Relaxed structures from a DFT study of the 180° domain wall on (11-20) in wurtzite Al0.583Sc0.208Y0.208N

They can include metastable forms and reference structures, such as a clean host or a free molecule. Learned potentials proposed many of the starting structures, and made any amorphous part.

The alloy with the wall at one place (Al70N120Sc25Y25), relaxed in r2SCAN+rVV10:
240
Lattice="10.1509 0 0 0 11.6473 0 -0.044 2.6353 25.2045" pbc="T T T"
N 0.375 4.862 0.497
N 0.35 10.798 0.622
N 3.002 2.973 0.811
Al 9.849 3.151 0.815
Sc 2.515 5.002 0.85
Al 10.105 8.935 0.812
N 2.884 9.057 0.824
Al 2.292 10.872 0.806
Y 7.736 10.963 0.774
Sc 5.075 3.117 0.866
Al 7.277 5.007 0.921
N 5.237 5.222 0.903
N 7.752 3.199 1.016
Al 4.778 8.967 0.954
N 8.222 8.9 1.081
N 5.423 10.731 1.155
Sc 0.075 0.455 2.339
N 0.547 8.074 2.337
N 2.748 0.295 2.385
N 8.204 0.625 2.449
Al 2.37 2.244 2.43
N 0.495 2.497 2.383
Y 10.136 5.938 2.419
N 7.914 5.711 2.519
N 5.05 7.878 2.479
Al 2.42 8.054 2.468
Al 4.726 11.879 2.507
N 5.436 2.015 2.639
Al 7.365 2.258 2.621
Al 4.693 5.997 2.551
N 2.761 6.064 2.718
Y 7.301 7.811 2.667
N 5.404 4.886 3.955
N 2.869 3.108 4.123
Al 4.819 3.061 4.124
Al 7.325 4.923 4.119
N 2.65 9.128 4.139
Y 7.377 11.05 4.099
N 0.429 11.148 4.094
Al 2.348 11.075 4.075
N 5.147 11.078 4.137
Sc 4.755 9.046 4.215
N 7.867 3.099 4.29
Sc 10 3.149 4.275
Al 2.324 4.961 4.287
Y 10.134 8.996 4.285
N 0.441 5.105 4.424
N 7.854 8.935 4.468
N 2.89 12.072 5.609
N 7.83 6.024 5.668
Al 4.786 12.032 5.706
Al 2.353 2.216 5.823
N 5.368 2.242 5.788
Sc 4.992 5.802 5.809
N 5.368 7.84 5.829
Al 7.319 2.155 5.893
N 2.918 5.613 5.943
Al 9.807 5.949 5.895
Al 7.349 7.895 5.911
Sc 9.967 11.938 5.854
N 0.496 2.221 6.035
Y 2.389 7.735 6
N 7.873 11.986 5.993
N 0.155 7.725 6.203
N 5.324 10.915 7.174
N 0.259 10.576 7.327
Al 4.755 3.123 7.402
N 0.188 4.919 7.428
Y 2.501 10.805 7.424
Al 7.303 10.902 7.409
N 8.109 2.828 7.47
N 2.857 3.073 7.539
Al 2.166 4.87 7.509
Al 9.972 3.077 7.57
N 5.311 4.915 7.633
Al 9.737 8.836 7.628
Sc 5.127 8.876 7.598
N 7.729 8.909 7.628
Y 7.531 4.959 7.693
N 3.066 8.698 7.854
N 5.462 2.224 8.82
Al 7.34 2.154 9.009
Sc 4.603 6.185 9.136
N 7.608 11.847 9.092
Y 10.012 11.879 9.098
Al 2.314 2.209 9.181
N 0.439 2.402 9.249
N 2.408 5.977 9.206
Sc 0.047 6.067 9.206
N 0.265 8.142 9.249
Y 5.121 11.823 9.194
Al 2.16 7.951 9.29
N 2.71 12 9.296
N 8.049 6.219 9.407
Al 7.355 7.915 9.365
N 5.456 8.022 9.43
N 7.461 3.363 10.504
Y 5.147 3.264 10.707
N 2.542 3.198 10.947
Al 8.15 5.087 10.88
N 9.899 10.643 10.882
Sc 7.779 10.699 10.908
Al 0.552 3.217 10.96
N 10.076 4.954 10.953
Al 2.747 5.148 11.01
N 4.624 5.357 10.965
N 2.286 8.726 10.997
Al 0.342 8.88 10.999
Sc 2.89 10.765 11.001
N 7.41 8.698 11.069
Al 5.492 8.857 11.118
N 5.076 10.693 11.182
N 4.904 1.904 12.508
Y 7.91 2.388 12.483
N 2.416 11.996 12.549
Al 2.928 2.135 12.554
N -0.001 2.417 12.597
N 7.665 5.878 12.587
Sc 5.454 6.139 12.639
Al 2.873 7.907 12.583
Al 8.066 7.859 12.582
N 9.927 8.04 12.633
Y 0.206 11.844 12.642
Al 5.565 11.782 12.641
N 7.509 11.875 12.575
Sc 0.253 5.991 12.682
N 2.368 6.009 12.694
N 4.774 8.107 12.693
N 7.374 8.793 14.046
N 2.237 8.908 14.045
Al 5.529 8.9 14.23
Al 0.45 3.128 14.325
N 2.488 3.071 14.274
Al 2.893 5.014 14.284
Al 8.035 4.954 14.283
N 4.756 5.213 14.343
Al 0.367 8.901 14.259
Sc 7.766 10.809 14.316
Y 5.232 3.059 14.399
N 9.928 4.879 14.36
N 9.886 10.663 14.44
N 5.319 10.886 14.377
Y 3.002 10.958 14.37
N 7.452 3.152 14.532
N 7.341 5.931 15.687
Al 5.452 6.007 15.876
Y 2.835 7.862 15.895
N 5.168 7.92 15.866
Al 2.844 2.14 16.043
N 9.912 2.321 15.997
N 2.412 5.724 15.973
Sc 0.377 5.889 16.035
N 0.077 7.97 15.977
Y 7.913 8.001 16.014
Al 8.001 2.131 16.05
Sc 0.132 11.837 16.072
Al 5.58 11.828 16.096
N 2.181 12.036 16.14
N 4.762 1.921 16.22
N 7.542 11.865 16.175
N 2.281 3.208 17.476
N 4.809 10.832 17.484
Al 5.399 3.023 17.64
Al 0.396 3.193 17.613
Y 7.812 4.917 17.553
Al 2.963 4.962 17.611
N 4.946 4.982 17.558
N 7.281 2.788 17.683
Al 0.405 8.781 17.734
Sc 5.378 8.869 17.727
N 10 10.59 17.715
Sc 2.747 10.826 17.74
Al 8.078 10.839 17.75
N 10.027 5.002 17.819
N 2.292 8.799 17.821
N 7.437 9.088 18.036
Sc 2.748 2.196 19.232
N 4.762 2.365 19.226
Al 5.326 5.987 19.242
N 7.189 6.228 19.161
N 7.749 11.899 19.229
Al 8.064 2.08 19.25
N 10.026 2.336 19.253
N 2.388 5.907 19.328
N 4.679 7.729 19.291
Al 2.826 7.815 19.324
Al 0.461 5.91 19.361
N 9.966 7.791 19.358
Al 8.027 7.875 19.401
Y 5.325 11.887 19.376
Y 0.276 11.774 19.536
N 2.618 11.76 19.615
N 2.279 8.841 20.823
N 7.443 2.781 20.888
Al 0.397 3.142 20.913
N 2.306 3.205 20.947
Y 7.838 5.004 20.898
N 10.061 4.963 20.943
Sc 5.329 3.036 21.022
Al 2.926 4.982 20.998
N 4.926 5.161 20.994
Al 0.357 8.743 21.016
Y 7.807 10.607 21.011
N 7.497 8.419 21.145
Sc 5.413 8.511 21.075
Al 2.973 10.603 21.093
N 4.933 10.528 21.195
N 9.988 10.534 21.293
N 4.637 13.297 22.401
Sc 2.599 13.481 22.503
Al 8.01 13.584 22.503
N -0.024 13.561 22.556
N 2.352 5.579 22.745
Al 5.475 5.923 22.724
Y 2.742 7.771 22.71
N 10.072 7.86 22.706
N 2.34 11.393 22.731
Al 5.365 11.596 22.694
N 7.237 11.878 22.674
Sc 0.29 5.752 22.831
N 7.417 5.969 22.797
Al 8.053 7.721 22.804
Al 0.449 11.463 22.785
N 4.926 7.703 22.906
N 7.341 2.827 23.978
N 4.961 4.857 24.174
Y 5.093 2.658 24.306
Al 0.43 2.861 24.266
Al 2.988 4.762 24.317
Al 0.448 8.785 24.33
N 2.472 2.893 24.388
Sc 7.737 4.765 24.377
N 7.344 8.459 24.426
Al 5.415 8.699 24.412
Y 7.809 10.604 24.378
N 10.088 10.615 24.373
Al 2.955 10.686 24.377
N 4.984 10.66 24.402
N 9.878 4.597 24.52
N 2.36 8.951 24.503

The alloy with the wall at one place (Al70N120Sc25Y25), relaxed in r2SCAN+rVV10:
240
Lattice="10.1509 0 0 0 11.6473 0 -0.044 2.6353 25.2045" pbc="T T T"
N 0.372 4.859 0.496
N 0.345 10.802 0.631
N 2.999 2.972 0.815
Al 9.845 3.148 0.816
Al 10.096 8.939 0.816
N 2.882 9.059 0.83
Al 2.288 10.874 0.812
Y 7.727 10.968 0.787
Sc 5.071 3.115 0.871
Sc 2.515 5.002 0.851
Al 7.271 5.006 0.919
N 5.231 5.22 0.902
N 7.744 3.196 1.018
Al 4.776 8.969 0.959
N 8.214 8.905 1.083
N 5.414 10.736 1.161
N 0.542 8.078 2.339
N 2.743 0.294 2.396
Sc 0.074 0.45 2.356
Al 2.371 2.245 2.436
N 0.495 2.493 2.381
Y 10.135 5.941 2.416
N 8.204 0.627 2.465
N 7.915 5.71 2.512
Al 4.694 5.999 2.549
N 5.056 7.88 2.482
Al 2.416 8.056 2.471
Al 4.724 11.88 2.519
N 5.431 2.016 2.649
Al 7.359 2.257 2.627
N 2.761 6.068 2.716
Y 7.307 7.811 2.674
N 5.408 4.891 3.955
N 2.874 3.111 4.126
Al 4.82 3.064 4.136
Al 7.328 4.926 4.113
N 2.65 9.131 4.142
Al 2.342 11.079 4.087
N 5.153 11.081 4.149
Y 7.384 11.052 4.12
N 0.422 11.151 4.122
Sc 4.758 9.051 4.215
N 7.86 3.099 4.295
Sc 9.997 3.15 4.266
Al 2.326 4.963 4.287
Y 10.141 8.995 4.292
N 0.444 5.105 4.416
N 7.866 8.94 4.469
N 7.854 6.042 5.645
N 2.893 12.072 5.617
Al 4.786 12.029 5.72
Al 2.365 2.223 5.832
N 5.359 2.243 5.811
Sc 4.985 5.825 5.797
N 5.376 7.862 5.838
Al 7.307 2.148 5.898
N 2.917 5.619 5.939
Al 9.836 5.953 5.89
Al 7.359 7.909 5.916
Sc 9.954 11.947 5.886
N 0.508 2.226 6.009
Y 2.413 7.746 6.014
N 7.863 11.98 6.022
N 0.183 7.727 6.211
N 5.327 10.929 7.204
Al 4.774 3.143 7.434
N 0.197 4.916 7.431
N 0.237 10.587 7.367
Y 2.47 10.813 7.427
Al 7.296 10.9 7.448
N 8.111 2.819 7.454
Al 9.969 3.062 7.53
Al 2.205 4.88 7.529
N 2.863 3.073 7.565
N 5.328 4.943 7.602
Y 7.546 4.951 7.628
Al 9.777 8.826 7.635
Sc 5.132 8.885 7.623
N 7.765 8.907 7.623
N 3.08 8.717 7.869
N 5.567 2.304 8.872
Al 7.415 2.148 9.039
Al 2.227 2.238 9.217
N 0.355 2.345 9.209
N 2.547 5.931 9.205
Sc 4.755 6.121 9.216
Sc 10.096 6.068 9.195
N 7.586 11.807 9.166
Y 9.952 11.788 9.191
Y 5.022 11.9 9.176
Al 2.238 7.895 9.321
N 0.341 8.107 9.275
N 2.708 12.05 9.258
N 7.989 6.2 9.395
Al 7.411 7.967 9.367
N 5.549 8.06 9.475
N 7.95 3.306 10.531
Al 9.906 3.244 10.75
Y 4.924 3.154 10.772
N 2.68 3.179 10.89
N 0.311 4.986 10.882
Al 2.167 5.012 10.907
N 5.5 5.236 10.899
Al 7.407 5.179 10.865
N 2.92 8.566 10.943
Al 9.918 8.847 10.942
N 0.501 10.565 10.851
Sc 2.572 10.74 10.901
Al 4.789 8.808 11.021
N 8.028 8.758 10.961
Sc 7.281 10.687 10.992
N 5.081 10.687 11.139
N 5.492 1.865 12.446
Y 7.743 2.212 12.528
Al 2.188 2.295 12.504
N 0.2 2.405 12.536
Al 2.167 7.843 12.498
Al 7.384 7.838 12.514
N 8.093 11.721 12.493
N 2.56 5.937 12.599
N 7.815 5.931 12.588
Sc 10.003 5.969 12.6
Sc 4.798 6.136 12.598
N 0.258 8.005 12.573
N 5.445 8.062 12.592
Y 0.166 11.761 12.619
Al 4.824 11.822 12.608
N 2.739 12.085 12.589
N 2.337 8.852 14.062
N 7.492 8.876 14.084
Al 5.578 8.962 14.229
Y 5.161 3.013 14.326
N 2.38 3.087 14.299
Al 7.958 4.949 14.275
N 9.871 4.883 14.349
Al 2.812 4.981 14.317
Al 0.408 8.874 14.295
Sc 7.846 10.84 14.289
N 5.189 10.908 14.327
Al 0.355 3.15 14.368
N 4.692 5.169 14.394
N 7.405 3.15 14.546
N 10.062 10.663 14.495
Y 2.841 10.931 14.488
N 7.325 5.937 15.69
N 5.197 7.934 15.84
Al 5.453 6.003 15.862
Y 2.872 7.833 15.913
N 9.858 2.345 16.019
N 2.356 5.722 15.98
Sc 0.332 5.894 16.024
N 0.071 7.969 15.985
Y 7.908 8.007 16.023
Al 7.949 2.143 16.061
Al 2.807 2.167 16.064
Al 5.537 11.832 16.057
Sc 0.105 11.869 16.129
N 4.728 1.935 16.194
N 7.514 11.867 16.155
N 2.137 12.085 16.252
N 2.253 3.235 17.49
N 4.793 10.843 17.471
Al 5.363 3.035 17.624
Al 0.368 3.214 17.628
Y 7.783 4.918 17.554
Al 2.937 4.978 17.622
N 4.92 5.001 17.561
N 7.242 2.791 17.694
Al 0.395 8.786 17.737
Sc 5.37 8.877 17.719
N 9.964 10.586 17.736
N 9.997 5.019 17.824
N 2.279 8.806 17.817
Sc 2.735 10.83 17.786
Al 8.045 10.842 17.752
N 7.415 9.094 18.046
Sc 2.723 2.199 19.231
N 4.734 2.371 19.216
Al 5.309 5.996 19.241
N 7.172 6.234 19.163
N 7.725 11.907 19.229
Al 8.038 2.087 19.256
N 10.001 2.344 19.259
N 2.368 5.92 19.332
N 4.662 7.74 19.283
Al 2.81 7.825 19.327
Al 0.441 5.921 19.365
N 9.951 7.799 19.362
Al 8.012 7.88 19.406
Y 5.314 11.899 19.371
Y 0.254 11.78 19.548
N 2.599 11.768 19.644
N 2.267 8.849 20.827
N 7.419 2.786 20.895
Al 0.382 3.147 20.92
N 2.293 3.211 20.948
Y 7.823 5.008 20.899
N 10.047 4.968 20.947
Sc 5.304 3.044 21.014
Al 2.91 4.989 21
N 4.909 5.171 20.994
Al 0.344 8.75 21.021
Y 7.789 10.61 21.012
N 7.483 8.423 21.149
Sc 5.4 8.514 21.073
Al 2.964 10.608 21.108
N 4.926 10.534 21.195
N 9.971 10.539 21.302
N 4.627 13.303 22.4
Sc 2.588 13.483 22.503
Al 7.995 13.588 22.507
N -0.035 13.565 22.559
N 2.341 5.582 22.75
Al 5.463 5.927 22.726
Y 2.73 7.774 22.712
N 10.061 7.865 22.708
N 2.33 11.397 22.742
Al 5.356 11.601 22.696
N 7.227 11.881 22.676
Sc 0.279 5.757 22.834
N 7.406 5.972 22.797
Al 8.043 7.724 22.806
Al 0.439 11.467 22.792
N 4.916 7.708 22.906
N 7.335 2.826 23.989
N 4.954 4.858 24.175
Y 5.087 2.659 24.308
Al 0.422 2.863 24.272
Al 2.981 4.763 24.32
Al 0.44 8.787 24.334
N 2.465 2.894 24.391
Sc 7.729 4.766 24.378
N 7.337 8.462 24.426
Al 5.408 8.701 24.413
Y 7.799 10.608 24.381
N 10.079 10.616 24.38
Al 2.949 10.688 24.385
N 4.977 10.664 24.404
N 9.869 4.599 24.519
N 2.353 8.954 24.506

The alloy with the wall at one place (Al70N120Sc25Y25), relaxed in r2SCAN+rVV10:
240
Lattice="10.1509 0 0 0 11.6473 0 -0.044 2.6353 25.2045" pbc="T T T"
N 0.366 4.863 0.5
N 0.339 10.804 0.629
N 2.989 2.975 0.816
Al 9.839 3.152 0.818
Al 10.088 8.942 0.812
N 2.876 9.062 0.832
Al 2.282 10.877 0.811
Y 7.718 10.972 0.784
Sc 5.061 3.117 0.874
Sc 2.51 5.007 0.855
Al 7.263 5.009 0.925
N 5.221 5.223 0.908
N 7.737 3.2 1.021
Al 4.77 8.973 0.96
N 8.205 8.909 1.075
N 5.406 10.741 1.159
N 0.534 8.081 2.336
N 2.738 0.297 2.395
Sc 0.067 0.453 2.353
Al 2.364 2.247 2.438
N 0.488 2.495 2.383
Y 10.13 5.942 2.421
N 8.196 0.629 2.462
N 7.909 5.713 2.516
N 5.053 7.884 2.483
Al 2.408 8.06 2.471
Al 4.719 11.883 2.52
Al 7.352 2.261 2.629
Al 4.689 6.003 2.556
N 5.424 2.021 2.652
N 2.756 6.072 2.722
Y 7.305 7.816 2.67
N 5.402 4.895 3.963
N 2.868 3.111 4.13
Al 4.813 3.069 4.14
Al 7.323 4.93 4.117
N 2.646 9.134 4.143
Al 2.338 11.081 4.086
Y 7.383 11.055 4.122
N 0.417 11.154 4.118
Sc 4.756 9.054 4.217
N 5.152 11.085 4.151
N 7.854 3.102 4.295
Sc 9.992 3.15 4.27
Al 2.322 4.963 4.292
Y 10.141 8.997 4.294
N 0.441 5.104 4.419
N 7.867 8.943 4.467
N 7.853 6.044 5.649
N 2.887 12.072 5.618
Al 4.781 12.033 5.722
Al 2.358 2.222 5.84
N 5.352 2.249 5.818
Sc 4.984 5.828 5.808
N 5.382 7.866 5.839
Al 7.301 2.153 5.896
N 2.916 5.615 5.944
Al 9.834 5.952 5.894
Al 7.363 7.912 5.915
Sc 9.955 11.946 5.884
N 0.501 2.226 6.014
Y 2.416 7.741 6.012
N 7.862 11.986 6.024
N 0.186 7.726 6.21
N 5.324 10.935 7.21
N 8.096 2.829 7.448
Al 4.763 3.151 7.443
N 0.193 4.916 7.435
N 0.244 10.582 7.359
Y 2.474 10.798 7.421
Al 7.291 10.91 7.45
Al 9.957 3.065 7.532
Al 2.205 4.876 7.537
N 2.853 3.069 7.574
N 5.32 4.955 7.622
Y 7.542 4.96 7.634
Al 9.787 8.823 7.636
Sc 5.146 8.887 7.628
N 7.776 8.913 7.624
N 3.097 8.699 7.868
N 5.547 2.32 8.889
Al 7.397 2.164 9.03
Al 2.199 2.234 9.229
N 0.328 2.352 9.215
N 2.547 5.91 9.213
Sc 4.755 6.146 9.236
Sc 10.105 6.06 9.205
N 7.58 11.823 9.17
Y 9.955 11.792 9.177
Y 4.998 11.915 9.181
N 2.684 12.042 9.248
Al 2.257 7.873 9.319
N 0.367 8.099 9.274
N 7.999 6.201 9.397
Al 7.444 7.967 9.372
N 5.587 8.079 9.485
N 7.93 3.327 10.511
Y 4.864 3.187 10.771
Al 9.886 3.249 10.769
N 0.49 10.576 10.842
N 2.624 3.156 10.907
N 0.299 4.995 10.909
Al 2.159 5.002 10.927
Al 7.403 5.198 10.866
N 5.491 5.266 10.93
N 2.963 8.522 10.929
Al 9.979 8.841 10.947
Sc 7.263 10.646 10.946
Sc 2.555 10.722 10.895
N 8.094 8.75 10.958
Al 4.822 8.807 11.032
N 5.061 10.689 11.13
N 5.434 1.852 12.421
Y 7.64 2.15 12.422
Al 2.267 7.839 12.534
Al 7.46 7.887 12.55
N 7.992 11.652 12.514
Al 2.134 2.284 12.561
N 0.09 2.381 12.557
N 2.614 5.896 12.611
N 7.856 5.96 12.582
Sc 9.987 5.991 12.62
Sc 4.796 6.163 12.639
N 0.4 8.04 12.614
N 5.593 8.116 12.616
Y 0.06 11.737 12.615
Al 4.728 11.818 12.593
N 2.7 12.065 12.558
N 3.054 8.771 13.941
N 8.069 8.854 14.052
N 2.69 3.03 14.23
Al 2.182 4.849 14.237
Al 7.312 5.063 14.176
Al 4.92 8.9 14.168
Al 9.976 8.878 14.237
Sc 7.408 10.789 14.215
Y 5.006 3.014 14.267
Al 9.752 3.164 14.337
N 0.263 4.866 14.27
N 5.394 5.162 14.291
N 5.179 10.898 14.32
N 7.729 3.181 14.435
N 0.34 10.647 14.472
Y 2.64 10.908 14.456
N 7.493 5.955 15.777
N 2.389 5.705 15.93
Al 5.501 6.027 15.927
Y 2.737 7.822 15.906
N 5.189 7.915 15.851
Al 2.805 2.185 16.017
Sc 0.264 5.894 16.031
N 0.073 7.977 15.978
Al 7.904 2.093 16.084
N 9.791 2.32 16.058
Y 7.841 8.043 16.069
Al 5.463 11.84 16.069
N 7.472 11.824 16.098
Sc 0.103 11.853 16.096
N 4.759 1.956 16.181
N 2.135 12.118 16.291
N 2.252 3.24 17.461
N 4.781 10.857 17.496
Al 5.348 3.04 17.618
Al 0.372 3.198 17.612
Y 7.807 4.899 17.617
Al 2.929 4.982 17.587
N 4.925 5.007 17.553
N 7.214 2.778 17.678
Al 0.378 8.794 17.735
Sc 5.311 8.882 17.733
N 9.914 10.578 17.702
Al 8.008 10.841 17.74
N 10.014 5.001 17.834
N 2.263 8.823 17.835
Sc 2.735 10.847 17.787
N 7.358 9.111 18.095
Al 8.03 2.088 19.248
Sc 2.705 2.202 19.21
N 4.715 2.382 19.209
N 7.157 6.237 19.192
N 7.708 11.917 19.209
N 9.994 2.341 19.255
N 2.361 5.922 19.325
Al 5.294 5.999 19.253
N 4.643 7.738 19.299
Al 2.791 7.828 19.335
Al 0.437 5.92 19.369
N 9.932 7.801 19.36
Al 7.991 7.884 19.424
Y 5.3 11.911 19.391
Y 0.24 11.773 19.516
N 2.584 11.774 19.651
N 2.249 8.848 20.836
N 7.406 2.79 20.882
Al 0.374 3.147 20.914
N 2.284 3.212 20.936
Y 7.811 5.012 20.925
N 10.035 4.969 20.95
Sc 5.286 3.049 21.007
Al 2.897 4.99 20.997
N 4.896 5.172 21
Al 0.329 8.753 21.024
Y 7.781 10.612 20.992
Sc 5.393 8.517 21.081
Al 2.946 10.609 21.109
N 7.476 8.429 21.168
N 4.907 10.53 21.198
N 9.962 10.548 21.287
N 4.619 13.302 22.39
Sc 2.579 13.485 22.492
Al 7.984 13.588 22.498
N 10.105 13.569 22.556
N 2.332 5.582 22.75
Al 5.45 5.93 22.735
Y 2.721 7.776 22.718
N 10.052 7.868 22.713
N 2.318 11.4 22.743
Al 5.345 11.6 22.692
N 7.217 11.881 22.657
Sc 0.272 5.759 22.838
N 7.392 5.979 22.816
Al 8.034 7.729 22.82
Al 0.427 11.473 22.783
N 4.906 7.711 22.914
N 7.326 2.826 23.981
N 4.943 4.856 24.18
Y 5.076 2.657 24.302
Al 0.414 2.864 24.269
Al 2.972 4.763 24.321
Al 0.432 8.792 24.337
N 2.457 2.893 24.386
Sc 7.721 4.765 24.386
N 7.328 8.47 24.437
Al 5.399 8.706 24.419
Y 7.791 10.614 24.371
N 10.07 10.621 24.373
Al 2.939 10.694 24.385
N 4.97 10.669 24.404
N 9.861 4.6 24.522
N 2.345 8.959 24.511
